Relaxed structures from a DFT study of an adlayer of atomic Rh on Rh(111)

They can include metastable forms and reference structures, such as a clean host or a free molecule. Learned potentials proposed many of the starting structures, and made any amorphous part.

A slab (Rh65), relaxed in rev-vdW-DF2 with the first 32 atoms held:
65
Lattice="10.7803 0 0 -5.3901 9.336 0 0 0 22.5" pbc="T T F"
Rh 0 1.556 6
Rh 2.695 1.556 6
Rh 5.39 1.556 6
Rh 8.085 1.556 6
Rh -1.347 3.89 6
Rh 1.347 3.89 6
Rh 4.043 3.89 6
Rh 6.738 3.89 6
Rh -2.695 6.224 6
Rh 0 6.224 6
Rh 2.695 6.224 6
Rh 5.39 6.224 6
Rh -4.043 8.558 6
Rh -1.348 8.558 6
Rh 1.348 8.558 6
Rh 4.043 8.558 6
Rh 1.347 0.778 8.2
Rh 4.043 0.778 8.2
Rh 6.738 0.778 8.2
Rh 9.433 0.778 8.2
Rh 0 3.112 8.2
Rh 2.695 3.112 8.2
Rh 5.39 3.112 8.2
Rh 8.085 3.112 8.2
Rh -1.347 5.446 8.2
Rh 1.347 5.446 8.2
Rh 4.043 5.446 8.2
Rh 6.738 5.446 8.2
Rh -2.695 7.78 8.2
Rh 0 7.78 8.2
Rh 2.695 7.78 8.2
Rh 5.39 7.78 8.2
Rh 2.698 0.004 10.372
Rh 5.385 0.003 10.371
Rh 8.074 0.002 10.37
Rh 10.776 0.002 10.369
Rh 1.348 2.334 10.366
Rh 4.04 2.329 10.372
Rh 6.73 2.328 10.379
Rh 9.423 2.334 10.367
Rh -0.006 4.677 10.367
Rh 2.691 4.67 10.369
Rh 5.387 4.67 10.363
Rh 8.079 4.672 10.367
Rh -1.346 7.011 10.378
Rh 1.341 7.01 10.37
Rh 4.04 7.004 10.362
Rh 6.733 7.004 10.362
Rh -0.012 1.566 12.532
Rh 2.677 1.567 12.544
Rh 8.084 1.559 12.546
Rh -1.352 3.893 12.532
Rh 1.335 3.895 12.533
Rh 4.03 3.902 12.533
Rh 6.733 3.902 12.535
Rh -2.707 6.223 12.535
Rh -0.003 6.224 12.546
Rh 2.694 6.216 12.534
Rh 5.385 6.226 12.532
Rh -4.059 8.562 12.533
Rh 4.049 8.565 12.535
Rh 5.378 1.641 12.568
Rh -1.428 8.525 12.569
Rh 1.425 8.513 12.567
Rh 0.01 9.329 14.403

A slab (Rh65), relaxed in rev-vdW-DF2 with the first 32 atoms held:
65
Lattice="10.7803 0 0 -5.3901 9.336 0 0 0 22.5" pbc="T T F"
Rh 0 1.556 6
Rh 2.695 1.556 6
Rh 5.39 1.556 6
Rh 8.085 1.556 6
Rh -1.347 3.89 6
Rh 1.347 3.89 6
Rh 4.043 3.89 6
Rh 6.738 3.89 6
Rh -2.695 6.224 6
Rh 0 6.224 6
Rh 2.695 6.224 6
Rh 5.39 6.224 6
Rh -4.043 8.558 6
Rh -1.348 8.558 6
Rh 1.348 8.558 6
Rh 4.043 8.558 6
Rh 1.347 0.778 8.2
Rh 4.043 0.778 8.2
Rh 6.738 0.778 8.2
Rh 9.433 0.778 8.2
Rh 0 3.112 8.2
Rh 2.695 3.112 8.2
Rh 5.39 3.112 8.2
Rh 8.085 3.112 8.2
Rh -1.347 5.446 8.2
Rh 1.347 5.446 8.2
Rh 4.043 5.446 8.2
Rh 6.738 5.446 8.2
Rh -2.695 7.78 8.2
Rh 0 7.78 8.2
Rh 2.695 7.78 8.2
Rh 5.39 7.78 8.2
Rh 2.685 -0.001 10.372
Rh 5.384 0.003 10.365
Rh 8.083 0.001 10.37
Rh -1.348 2.336 10.369
Rh 1.338 2.336 10.372
Rh 4.035 2.338 10.364
Rh 6.732 2.338 10.365
Rh -2.699 4.675 10.37
Rh -0.005 4.671 10.367
Rh 2.689 4.675 10.372
Rh 5.386 4.677 10.372
Rh -1.355 7.002 10.37
Rh 1.346 7.002 10.369
Rh 4.04 7.009 10.369
Rh 6.731 7.006 10.367
Rh 5.383 9.335 10.369
Rh -0.011 1.57 12.548
Rh 2.689 1.556 12.531
Rh 5.379 1.562 12.53
Rh 8.074 1.56 12.531
Rh -1.354 3.894 12.534
Rh 1.341 3.894 12.536
Rh 4.04 3.895 12.531
Rh 6.726 3.892 12.532
Rh -2.693 6.223 12.55
Rh -0.006 6.228 12.534
Rh 2.677 6.227 12.548
Rh -1.355 8.567 12.532
Rh 1.338 8.566 12.531
Rh 5.387 6.192 12.58
Rh -4.017 8.576 12.58
Rh 3.993 8.586 12.588
Rh 5.372 7.791 14.477

A slab (Rh68), relaxed in rev-vdW-DF2 with the first 32 atoms held:
68
Lattice="10.7803 0 0 -5.3901 9.336 0 0 0 22.5" pbc="T T F"
Rh 0 1.556 6
Rh 2.695 1.556 6
Rh 5.39 1.556 6
Rh 8.085 1.556 6
Rh -1.347 3.89 6
Rh 1.347 3.89 6
Rh 4.043 3.89 6
Rh 6.738 3.89 6
Rh -2.695 6.224 6
Rh 0 6.224 6
Rh 2.695 6.224 6
Rh 5.39 6.224 6
Rh -4.043 8.558 6
Rh -1.348 8.558 6
Rh 1.348 8.558 6
Rh 4.043 8.558 6
Rh 1.347 0.778 8.2
Rh 4.043 0.778 8.2
Rh 6.738 0.778 8.2
Rh 9.433 0.778 8.2
Rh 0 3.112 8.2
Rh 2.695 3.112 8.2
Rh 5.39 3.112 8.2
Rh 8.085 3.112 8.2
Rh -1.347 5.446 8.2
Rh 1.347 5.446 8.2
Rh 4.043 5.446 8.2
Rh 6.738 5.446 8.2
Rh -2.695 7.78 8.2
Rh 0 7.78 8.2
Rh 2.695 7.78 8.2
Rh 5.39 7.78 8.2
Rh 2.681 0.002 10.378
Rh 5.386 0.007 10.374
Rh 8.091 0.001 10.376
Rh -1.348 2.334 10.377
Rh 1.338 2.334 10.38
Rh 4.035 2.341 10.376
Rh 6.736 2.34 10.377
Rh -0.004 4.664 10.37
Rh 2.693 4.673 10.385
Rh 5.386 4.671 10.365
Rh 8.079 4.671 10.382
Rh -1.356 6.999 10.375
Rh 1.347 7.001 10.374
Rh 4.04 7.004 10.367
Rh 6.732 7.004 10.369
Rh 5.384 9.335 10.38
Rh 2.681 1.547 12.546
Rh -0.008 6.231 12.537
Rh 5.382 6.237 12.502
Rh -1.352 8.564 12.535
Rh 1.332 8.564 12.537
Rh 5.381 1.547 12.591
Rh 8.085 1.544 12.553
Rh -0.01 1.556 12.56
Rh -1.342 3.887 12.554
Rh 1.325 3.891 12.554
Rh 3.983 3.859 12.563
Rh 6.779 3.858 12.559
Rh -2.664 6.233 12.588
Rh 2.647 6.239 12.592
Rh -4.017 8.575 12.587
Rh 3.997 8.573 12.589
Rh 5.385 3.24 14.592
Rh 4.085 5.488 14.587
Rh 6.688 5.485 14.595
Rh 5.394 7.744 14.578

A slab (Rh68), relaxed in rev-vdW-DF2 with the first 32 atoms held:
68
Lattice="10.7803 0 0 -5.3901 9.336 0 0 0 22.5" pbc="T T F"
Rh 0 1.556 6
Rh 2.695 1.556 6
Rh 5.39 1.556 6
Rh 8.085 1.556 6
Rh -1.347 3.89 6
Rh 1.347 3.89 6
Rh 4.043 3.89 6
Rh 6.738 3.89 6
Rh -2.695 6.224 6
Rh 0 6.224 6
Rh 2.695 6.224 6
Rh 5.39 6.224 6
Rh -4.043 8.558 6
Rh -1.348 8.558 6
Rh 1.348 8.558 6
Rh 4.043 8.558 6
Rh 1.347 0.778 8.2
Rh 4.043 0.778 8.2
Rh 6.738 0.778 8.2
Rh 9.433 0.778 8.2
Rh 0 3.112 8.2
Rh 2.695 3.112 8.2
Rh 5.39 3.112 8.2
Rh 8.085 3.112 8.2
Rh -1.347 5.446 8.2
Rh 1.347 5.446 8.2
Rh 4.043 5.446 8.2
Rh 6.738 5.446 8.2
Rh -2.695 7.78 8.2
Rh 0 7.78 8.2
Rh 2.695 7.78 8.2
Rh 5.39 7.78 8.2
Rh 1.344 2.32 10.379
Rh 4.039 2.32 10.38
Rh 6.734 2.32 10.379
Rh 9.429 2.32 10.379
Rh -0.006 4.668 10.364
Rh 2.689 4.668 10.364
Rh 5.384 4.668 10.364
Rh 8.079 4.668 10.364
Rh -4.044 7.004 10.371
Rh -1.349 7.004 10.371
Rh 1.346 7.004 10.371
Rh 4.041 7.004 10.371
Rh -2.7 9.332 10.378
Rh -0.005 9.332 10.378
Rh 2.69 9.332 10.378
Rh 5.385 9.332 10.378
Rh -1.357 3.895 12.531
Rh 1.338 3.895 12.531
Rh 4.033 3.895 12.531
Rh 6.728 3.894 12.531
Rh -2.698 6.203 12.542
Rh -0.003 6.203 12.542
Rh 2.692 6.203 12.542
Rh 5.387 6.203 12.542
Rh -0.006 1.615 12.583
Rh 2.689 1.615 12.583
Rh 5.384 1.614 12.583
Rh 8.079 1.614 12.583
Rh -4.044 8.504 12.581
Rh -1.349 8.504 12.581
Rh 1.346 8.503 12.58
Rh 4.042 8.503 12.581
Rh -0.005 0.148 14.55
Rh 2.691 0.147 14.55
Rh 5.385 0.146 14.55
Rh 8.081 0.146 14.55

A slab (Rh68, net moment 1.9 μB), relaxed in rev-vdW-DF2 with the first 32 atoms held:
68
Lattice="10.7803 0 0 -5.3901 9.336 0 0 0 22.5" pbc="T T F"
Rh 0 1.556 6
Rh 2.695 1.556 6
Rh 5.39 1.556 6
Rh 8.085 1.556 6
Rh -1.347 3.89 6
Rh 1.347 3.89 6
Rh 4.043 3.89 6
Rh 6.738 3.89 6
Rh -2.695 6.224 6
Rh 0 6.224 6
Rh 2.695 6.224 6
Rh 5.39 6.224 6
Rh -4.043 8.558 6
Rh -1.348 8.558 6
Rh 1.348 8.558 6
Rh 4.043 8.558 6
Rh 1.347 0.778 8.2
Rh 4.043 0.778 8.2
Rh 6.738 0.778 8.2
Rh 9.433 0.778 8.2
Rh 0 3.112 8.2
Rh 2.695 3.112 8.2
Rh 5.39 3.112 8.2
Rh 8.085 3.112 8.2
Rh -1.347 5.446 8.2
Rh 1.347 5.446 8.2
Rh 4.043 5.446 8.2
Rh 6.738 5.446 8.2
Rh -2.695 7.78 8.2
Rh 0 7.78 8.2
Rh 2.695 7.78 8.2
Rh 5.39 7.78 8.2
Rh 5.383 0.002 10.369
Rh 8.078 0.001 10.36
Rh 1.34 2.335 10.373
Rh 4.039 2.333 10.374
Rh 6.728 2.333 10.382
Rh 9.415 2.333 10.385
Rh -2.697 4.676 10.378
Rh -0.009 4.672 10.373
Rh 2.689 4.676 10.375
Rh 5.389 4.671 10.369
Rh -4.041 7.005 10.376
Rh -1.349 7.006 10.374
Rh 1.342 7.001 10.366
Rh 4.035 7.002 10.377
Rh -2.699 9.334 10.373
Rh 5.376 9.33 10.384
Rh -1.351 3.889 12.549
Rh 1.348 3.88 12.55
Rh 4.038 3.899 12.544
Rh 6.732 3.909 12.543
Rh 5.393 6.226 12.545
Rh -1.406 8.604 12.546
Rh 1.35 8.569 12.494
Rh -0.009 1.559 12.557
Rh 2.673 1.576 12.55
Rh 5.374 1.621 12.586
Rh 8.086 1.608 12.578
Rh -2.719 6.217 12.6
Rh 0.008 6.165 12.552
Rh 2.734 6.197 12.584
Rh 4.081 8.542 12.58
Rh -4.058 8.574 12.555
Rh 5.442 0.001 14.575
Rh 8.048 0.002 14.566
Rh -1.231 7.086 14.561
Rh 1.367 7.077 14.576

A slab (Rh68), relaxed in rev-vdW-DF2 with the first 32 atoms held:
68
Lattice="10.7803 0 0 -5.3901 9.336 0 0 0 22.5" pbc="T T F"
Rh 0 1.556 6
Rh 2.695 1.556 6
Rh 5.39 1.556 6
Rh 8.085 1.556 6
Rh -1.347 3.89 6
Rh 1.347 3.89 6
Rh 4.043 3.89 6
Rh 6.738 3.89 6
Rh -2.695 6.224 6
Rh 0 6.224 6
Rh 2.695 6.224 6
Rh 5.39 6.224 6
Rh -4.043 8.558 6
Rh -1.348 8.558 6
Rh 1.348 8.558 6
Rh 4.043 8.558 6
Rh 1.347 0.778 8.2
Rh 4.043 0.778 8.2
Rh 6.738 0.778 8.2
Rh 9.433 0.778 8.2
Rh 0 3.112 8.2
Rh 2.695 3.112 8.2
Rh 5.39 3.112 8.2
Rh 8.085 3.112 8.2
Rh -1.347 5.446 8.2
Rh 1.347 5.446 8.2
Rh 4.043 5.446 8.2
Rh 6.738 5.446 8.2
Rh -2.695 7.78 8.2
Rh 0 7.78 8.2
Rh 2.695 7.78 8.2
Rh 5.39 7.78 8.2
Rh 2.687 0.003 10.368
Rh 5.392 0.009 10.388
Rh 8.084 0.001 10.375
Rh 1.341 2.334 10.37
Rh 4.04 2.345 10.379
Rh 6.736 2.34 10.386
Rh 9.423 2.335 10.376
Rh -0.008 4.668 10.371
Rh 2.701 4.672 10.38
Rh 5.389 4.67 10.364
Rh 8.074 4.667 10.376
Rh -1.358 7.001 10.375
Rh 1.346 7.004 10.371
Rh 4.045 7.002 10.368
Rh 6.727 6.998 10.373
Rh 5.381 9.334 10.379
Rh -0.01 1.552 12.536
Rh 2.681 1.552 12.544
Rh -1.345 3.888 12.548
Rh 1.322 3.888 12.54
Rh -0.03 6.231 12.545
Rh 5.391 6.267 12.541
Rh -4.048 8.567 12.544
Rh -1.353 8.568 12.537
Rh 8.077 1.55 12.564
Rh 5.38 1.554 12.594
Rh 3.98 3.865 12.568
Rh 6.767 3.868 12.578
Rh -2.682 6.24 12.58
Rh 2.63 6.214 12.552
Rh 1.318 8.555 12.592
Rh 4.06 8.585 12.592
Rh 5.358 3.254 14.617
Rh 4.109 5.528 14.582
Rh 6.681 5.45 14.585
Rh 2.891 7.714 14.578

A slab (Rh70), relaxed in rev-vdW-DF2 with the first 32 atoms held:
70
Lattice="10.7803 0 0 -5.3901 9.336 0 0 0 22.5" pbc="T T F"
Rh 0 1.556 6
Rh 2.695 1.556 6
Rh 5.39 1.556 6
Rh 8.085 1.556 6
Rh -1.347 3.89 6
Rh 1.347 3.89 6
Rh 4.043 3.89 6
Rh 6.738 3.89 6
Rh -2.695 6.224 6
Rh 0 6.224 6
Rh 2.695 6.224 6
Rh 5.39 6.224 6
Rh -4.043 8.558 6
Rh -1.348 8.558 6
Rh 1.348 8.558 6
Rh 4.043 8.558 6
Rh 1.347 0.778 8.2
Rh 4.043 0.778 8.2
Rh 6.738 0.778 8.2
Rh 9.433 0.778 8.2
Rh 0 3.112 8.2
Rh 2.695 3.112 8.2
Rh 5.39 3.112 8.2
Rh 8.085 3.112 8.2
Rh -1.347 5.446 8.2
Rh 1.347 5.446 8.2
Rh 4.043 5.446 8.2
Rh 6.738 5.446 8.2
Rh -2.695 7.78 8.2
Rh 0 7.78 8.2
Rh 2.695 7.78 8.2
Rh 5.39 7.78 8.2
Rh 2.687 0 10.376
Rh 5.389 0.001 10.394
Rh 8.086 0 10.374
Rh 1.343 2.336 10.375
Rh 4.039 2.341 10.376
Rh 6.737 2.339 10.373
Rh 9.429 2.335 10.375
Rh -0.003 4.671 10.375
Rh 2.699 4.674 10.388
Rh 5.387 4.675 10.38
Rh 8.077 4.673 10.386
Rh -1.353 7 10.373
Rh 1.348 7.001 10.374
Rh 4.046 7 10.377
Rh 6.73 7.001 10.38
Rh 5.387 9.33 10.388
Rh 5.382 6.229 12.526
Rh -0.01 1.57 12.55
Rh 2.688 1.56 12.553
Rh 5.381 1.555 12.589
Rh 8.074 1.558 12.56
Rh -1.338 3.885 12.55
Rh 1.33 3.892 12.55
Rh 3.99 3.859 12.58
Rh 6.779 3.857 12.576
Rh -2.645 6.205 12.576
Rh -0.007 6.233 12.56
Rh 2.633 6.211 12.577
Rh -4.042 8.619 12.58
Rh -1.351 8.566 12.589
Rh 1.333 8.566 12.587
Rh 4.023 8.618 12.577
Rh 5.388 3.265 14.632
Rh 4.061 5.459 14.629
Rh 6.716 5.459 14.631
Rh -2.829 7.706 14.632
Rh 2.822 7.707 14.635
Rh 5.388 7.758 14.629

A slab (Rh70), relaxed in rev-vdW-DF2 with the first 32 atoms held:
70
Lattice="10.7803 0 0 -5.3901 9.336 0 0 0 22.5" pbc="T T F"
Rh 0 1.556 6
Rh 2.695 1.556 6
Rh 5.39 1.556 6
Rh 8.085 1.556 6
Rh -1.347 3.89 6
Rh 1.347 3.89 6
Rh 4.043 3.89 6
Rh 6.738 3.89 6
Rh -2.695 6.224 6
Rh 0 6.224 6
Rh 2.695 6.224 6
Rh 5.39 6.224 6
Rh -4.043 8.558 6
Rh -1.348 8.558 6
Rh 1.348 8.558 6
Rh 4.043 8.558 6
Rh 1.347 0.778 8.2
Rh 4.043 0.778 8.2
Rh 6.738 0.778 8.2
Rh 9.433 0.778 8.2
Rh 0 3.112 8.2
Rh 2.695 3.112 8.2
Rh 5.39 3.112 8.2
Rh 8.085 3.112 8.2
Rh -1.347 5.446 8.2
Rh 1.347 5.446 8.2
Rh 4.043 5.446 8.2
Rh 6.738 5.446 8.2
Rh -2.695 7.78 8.2
Rh 0 7.78 8.2
Rh 2.695 7.78 8.2
Rh 5.39 7.78 8.2
Rh -0.003 0.006 10.368
Rh 1.344 2.329 10.377
Rh 4.041 2.324 10.372
Rh 6.736 2.325 10.371
Rh 9.43 2.33 10.375
Rh -0.005 4.673 10.367
Rh 2.695 4.665 10.377
Rh 5.384 4.662 10.384
Rh 8.075 4.665 10.378
Rh -1.353 7.005 10.377
Rh 1.347 7.006 10.379
Rh 4.043 7.009 10.379
Rh 6.733 7.008 10.375
Rh -2.701 9.332 10.38
Rh -0.003 9.322 10.388
Rh 2.695 9.333 10.376
Rh 5.383 1.55 12.52
Rh 2.643 1.597 12.547
Rh 8.124 1.597 12.547
Rh -2.703 6.214 12.549
Rh -0.006 1.633 12.576
Rh -1.353 3.91 12.552
Rh 1.331 3.911 12.55
Rh 4.031 3.935 12.584
Rh 6.731 3.935 12.586
Rh -0.002 6.218 12.552
Rh 2.691 6.217 12.556
Rh 5.384 6.217 12.555
Rh -4.051 8.511 12.591
Rh -1.364 8.502 12.598
Rh 1.354 8.504 12.591
Rh 4.041 8.515 12.585
Rh 5.386 0.047 14.642
Rh -0.012 0.174 14.561
Rh 2.632 0.175 14.611
Rh 8.129 0.178 14.61
Rh 4.08 2.3 14.607
Rh 6.674 2.307 14.607

A slab (Rh70), relaxed in rev-vdW-DF2 with the first 32 atoms held:
70
Lattice="10.7803 0 0 -5.3901 9.336 0 0 0 22.5" pbc="T T F"
Rh 0 1.556 6
Rh 2.695 1.556 6
Rh 5.39 1.556 6
Rh 8.085 1.556 6
Rh -1.347 3.89 6
Rh 1.347 3.89 6
Rh 4.043 3.89 6
Rh 6.738 3.89 6
Rh -2.695 6.224 6
Rh 0 6.224 6
Rh 2.695 6.224 6
Rh 5.39 6.224 6
Rh -4.043 8.558 6
Rh -1.348 8.558 6
Rh 1.348 8.558 6
Rh 4.043 8.558 6
Rh 1.347 0.778 8.2
Rh 4.043 0.778 8.2
Rh 6.738 0.778 8.2
Rh 9.433 0.778 8.2
Rh 0 3.112 8.2
Rh 2.695 3.112 8.2
Rh 5.39 3.112 8.2
Rh 8.085 3.112 8.2
Rh -1.347 5.446 8.2
Rh 1.347 5.446 8.2
Rh 4.043 5.446 8.2
Rh 6.738 5.446 8.2
Rh -2.695 7.78 8.2
Rh 0 7.78 8.2
Rh 2.695 7.78 8.2
Rh 5.39 7.78 8.2
Rh -0.001 0.001 10.376
Rh 5.389 0.006 10.384
Rh 8.084 0.002 10.369
Rh 1.332 2.331 10.383
Rh 4.037 2.34 10.374
Rh 6.745 2.34 10.389
Rh 9.425 2.331 10.392
Rh -0.013 4.666 10.378
Rh 2.692 4.67 10.384
Rh 5.39 4.67 10.368
Rh 8.082 4.668 10.389
Rh -1.357 6.997 10.377
Rh 1.34 7.006 10.379
Rh 4.043 7.004 10.375
Rh 6.733 7.003 10.378
Rh -2.703 9.333 10.375
Rh 2.683 1.549 12.544
Rh 1.322 3.884 12.548
Rh 5.39 6.213 12.507
Rh -1.349 8.568 12.541
Rh 4.027 8.571 12.515
Rh 0.021 1.571 12.599
Rh 5.38 1.563 12.591
Rh 8.06 1.552 12.619
Rh -1.35 3.892 12.575
Rh 3.981 3.86 12.576
Rh 6.777 3.869 12.585
Rh -2.67 6.241 12.599
Rh -0.022 6.231 12.555
Rh 2.62 6.198 12.561
Rh -4.012 8.573 12.589
Rh 1.312 8.567 12.594
Rh 9.528 0.686 14.616
Rh 5.378 3.282 14.622
Rh 4.073 5.501 14.615
Rh 6.696 5.546 14.629
Rh 2.777 7.761 14.617
Rh 5.388 7.773 14.626

A slab (Rh70), relaxed in rev-vdW-DF2 with the first 32 atoms held:
70
Lattice="10.7803 0 0 -5.3901 9.336 0 0 0 22.5" pbc="T T F"
Rh 0 1.556 6
Rh 2.695 1.556 6
Rh 5.39 1.556 6
Rh 8.085 1.556 6
Rh -1.347 3.89 6
Rh 1.347 3.89 6
Rh 4.043 3.89 6
Rh 6.738 3.89 6
Rh -2.695 6.224 6
Rh 0 6.224 6
Rh 2.695 6.224 6
Rh 5.39 6.224 6
Rh -4.043 8.558 6
Rh -1.348 8.558 6
Rh 1.348 8.558 6
Rh 4.043 8.558 6
Rh 1.347 0.778 8.2
Rh 4.043 0.778 8.2
Rh 6.738 0.778 8.2
Rh 9.433 0.778 8.2
Rh 0 3.112 8.2
Rh 2.695 3.112 8.2
Rh 5.39 3.112 8.2
Rh 8.085 3.112 8.2
Rh -1.347 5.446 8.2
Rh 1.347 5.446 8.2
Rh 4.043 5.446 8.2
Rh 6.738 5.446 8.2
Rh -2.695 7.78 8.2
Rh 0 7.78 8.2
Rh 2.695 7.78 8.2
Rh 5.39 7.78 8.2
Rh -0.003 0.007 10.385
Rh 2.688 0.002 10.37
Rh 5.392 0.005 10.392
Rh 8.084 0.007 10.363
Rh 1.332 2.33 10.387
Rh 4.037 2.341 10.385
Rh 6.739 2.339 10.374
Rh 9.424 2.336 10.38
Rh -0.016 4.66 10.389
Rh 2.689 4.671 10.385
Rh 5.388 4.667 10.361
Rh 8.083 4.665 10.38
Rh -1.357 6.999 10.378
Rh 1.343 7.005 10.38
Rh 4.046 7.006 10.367
Rh 6.736 7.002 10.385
Rh 8.025 1.515 12.538
Rh 6.711 3.89 12.521
Rh -0.021 6.218 12.549
Rh 5.411 6.266 12.546
Rh -1.349 8.562 12.539
Rh 4.068 8.552 12.546
Rh 5.351 1.542 12.594
Rh 0.009 1.561 12.613
Rh 2.673 1.555 12.554
Rh -1.349 3.892 12.612
Rh 1.314 3.884 12.552
Rh 3.968 3.881 12.581
Rh -2.668 6.248 12.595
Rh 2.656 6.217 12.584
Rh 1.32 8.542 12.603
Rh -4.034 8.566 12.559
Rh 9.259 0.829 14.621
Rh 7.977 2.97 14.623
Rh 5.379 3.206 14.636
Rh 6.806 5.352 14.624
Rh 4.19 5.573 14.608
Rh 2.915 7.804 14.634

A slab (Rh72), relaxed in rev-vdW-DF2 with the first 32 atoms held:
72
Lattice="10.7803 0 0 -5.3901 9.336 0 0 0 22.5" pbc="T T F"
Rh 0 1.556 6
Rh 2.695 1.556 6
Rh 5.39 1.556 6
Rh 8.085 1.556 6
Rh -1.347 3.89 6
Rh 1.347 3.89 6
Rh 4.043 3.89 6
Rh 6.738 3.89 6
Rh -2.695 6.224 6
Rh 0 6.224 6
Rh 2.695 6.224 6
Rh 5.39 6.224 6
Rh -4.043 8.558 6
Rh -1.348 8.558 6
Rh 1.348 8.558 6
Rh 4.043 8.558 6
Rh 1.347 0.778 8.2
Rh 4.043 0.778 8.2
Rh 6.738 0.778 8.2
Rh 9.433 0.778 8.2
Rh 0 3.112 8.2
Rh 2.695 3.112 8.2
Rh 5.39 3.112 8.2
Rh 8.085 3.112 8.2
Rh -1.347 5.446 8.2
Rh 1.347 5.446 8.2
Rh 4.043 5.446 8.2
Rh 6.738 5.446 8.2
Rh -2.695 7.78 8.2
Rh 0 7.78 8.2
Rh 2.695 7.78 8.2
Rh 5.39 7.78 8.2
Rh 5.388 0.002 10.386
Rh 8.086 0.004 10.376
Rh 10.778 0.001 10.389
Rh 1.335 2.328 10.379
Rh 4.04 2.336 10.386
Rh 6.739 2.337 10.376
Rh 9.431 2.335 10.389
Rh -0.013 4.662 10.379
Rh 2.693 4.67 10.387
Rh 5.391 4.671 10.376
Rh 8.083 4.67 10.389
Rh -1.36 6.996 10.379
Rh 1.345 7.004 10.386
Rh 4.043 7.005 10.376
Rh 6.735 7.003 10.389
Rh -2.708 9.33 10.379
Rh 8.085 1.56 12.535
Rh 6.737 3.895 12.536
Rh 5.39 6.229 12.536
Rh 4.042 8.562 12.535
Rh 5.334 1.531 12.593
Rh 0.019 1.576 12.614
Rh 2.672 1.554 12.551
Rh -1.329 3.911 12.614
Rh 1.325 3.888 12.551
Rh 3.987 3.865 12.593
Rh -2.676 6.245 12.613
Rh -0.022 6.222 12.551
Rh 2.639 6.199 12.593
Rh 1.291 8.533 12.593
Rh -4.024 8.578 12.613
Rh -1.37 8.556 12.551
Rh 6.801 0.811 14.658
Rh 9.406 0.757 14.656
Rh 5.453 3.145 14.659
Rh 8.059 3.092 14.656
Rh 6.709 5.428 14.657
Rh 4.104 5.477 14.659
Rh 2.757 7.811 14.658
Rh 5.361 7.76 14.657

A slab (Rh72), relaxed in rev-vdW-DF2 with the first 32 atoms held:
72
Lattice="10.7803 0 0 -5.3901 9.336 0 0 0 22.5" pbc="T T F"
Rh 0 1.556 6
Rh 2.695 1.556 6
Rh 5.39 1.556 6
Rh 8.085 1.556 6
Rh -1.347 3.89 6
Rh 1.347 3.89 6
Rh 4.043 3.89 6
Rh 6.738 3.89 6
Rh -2.695 6.224 6
Rh 0 6.224 6
Rh 2.695 6.224 6
Rh 5.39 6.224 6
Rh -4.043 8.558 6
Rh -1.348 8.558 6
Rh 1.348 8.558 6
Rh 4.043 8.558 6
Rh 1.347 0.778 8.2
Rh 4.043 0.778 8.2
Rh 6.738 0.778 8.2
Rh 9.433 0.778 8.2
Rh 0 3.112 8.2
Rh 2.695 3.112 8.2
Rh 5.39 3.112 8.2
Rh 8.085 3.112 8.2
Rh -1.347 5.446 8.2
Rh 1.347 5.446 8.2
Rh 4.043 5.446 8.2
Rh 6.738 5.446 8.2
Rh -2.695 7.78 8.2
Rh 0 7.78 8.2
Rh 2.695 7.78 8.2
Rh 5.39 7.78 8.2
Rh 1.346 2.33 10.365
Rh 4.041 2.33 10.365
Rh 6.736 2.33 10.365
Rh 9.431 2.33 10.365
Rh -0.003 4.662 10.388
Rh 2.692 4.662 10.388
Rh 5.387 4.662 10.388
Rh 8.082 4.662 10.388
Rh -4.046 7.006 10.381
Rh -1.351 7.006 10.381
Rh 1.344 7.007 10.381
Rh 4.039 7.006 10.381
Rh -2.697 9.332 10.378
Rh -0.002 9.332 10.378
Rh 2.693 9.332 10.378
Rh 5.388 9.332 10.379
Rh -0.007 1.577 12.522
Rh 2.689 1.577 12.522
Rh 5.384 1.577 12.522
Rh 8.079 1.577 12.522
Rh -1.354 3.939 12.599
Rh 1.341 3.939 12.599
Rh 4.036 3.939 12.599
Rh 6.731 3.939 12.599
Rh -2.701 6.221 12.562
Rh -0.007 6.221 12.562
Rh 2.689 6.221 12.562
Rh 5.384 6.221 12.562
Rh -4.049 8.508 12.593
Rh -1.354 8.508 12.593
Rh 1.341 8.508 12.593
Rh 4.036 8.508 12.593
Rh -0.011 0.114 14.645
Rh 2.684 0.114 14.645
Rh 5.379 0.113 14.644
Rh 8.074 0.114 14.645
Rh 1.335 2.354 14.652
Rh 4.03 2.354 14.653
Rh 6.725 2.354 14.652
Rh 9.42 2.354 14.652
